Relaxed surfaces of ZrTiO4 (C2/m)

Miller indices refer to the conventional cell with roughly a = 12.7 Å, b = 3.9 Å, c = 6.8 Å, beta = 107.0°. A slab's termination, or an adsorbate's site, needn't be the most stable one. Unless it was free, the lattice is the bulk crystal's, which may come from another functional.

A (001) slab (16 O, 4 Ti and 4 Zr atoms), relaxed in r2SCAN:
24
Lattice="3.8597 0 0 -1.9299 6.3405 0 0 0 26.3562" pbc="T T F"
O 0 0.07 7.5
O 0 3.914 7.637
O 1.93 2.265 7.776
Ti 0 1.805 8.014
Zr 1.93 4.462 8.083
O 0 1.719 9.801
O 1.93 4.598 10.027
Zr 0 1.951 11.734
Ti 1.93 4.552 11.841
O 0 4.089 11.906
O 1.93 2.419 12.232
O 1.93 6.322 12.323
O 1.93 4.419 14.033
O 0 1.983 14.124
O 1.93 0.312 14.45
Ti 1.93 6.19 14.515
Zr 1.93 2.45 14.622
O 1.93 6.144 16.329
O 1.93 2.683 16.555
Ti 1.93 2.597 18.342
Zr 1.93 6.279 18.273
O 0 2.136 18.58
O 1.93 0.487 18.719
O 1.93 4.332 18.856

A (110) slab (24 O, 6 Ti and 6 Zr atoms), relaxed in r2SCAN:
36
Lattice="6.6277 0 0 -1.8551 6.557 0 0 0 25.0728" pbc="T T F"
O 1.073 4.641 7.511
O 3.094 2.473 7.974
O 5.027 0.233 8.149
Zr 2.958 4.795 8.143
O 4.936 4.138 8.392
Ti 4.832 1.987 8.716
Ti 0.013 4.568 8.997
O 0.053 2.439 9.059
O -0.112 6.387 9.295
Zr 1.91 1.754 9.487
O 2.069 4.28 9.826
O 4.008 1.794 10.282
O -0.207 4.328 11.138
O 1.781 2.077 11.563
Zr 1.804 4.504 11.862
O 1.986 6.412 12.149
O 3.685 3.818 12.278
Ti 3.722 1.666 12.359
Ti -1.198 4.255 12.714
O 5.468 2.104 12.794
O -1.316 6.066 12.924
Zr 0.72 1.417 13.21
O 0.744 3.844 13.51
O 2.732 1.593 13.935
O 5.144 4.127 14.791
O 0.455 1.641 15.247
Zr 0.614 4.167 15.586
O 0.781 6.091 15.778
O 2.472 3.482 16.014
Ti 2.512 1.353 16.076
Ti 4.321 3.934 16.357
O 4.216 1.783 16.681
Zr 6.194 1.126 16.929
O 4.125 5.688 16.924
O -0.57 3.448 17.099
O 1.452 1.28 17.562
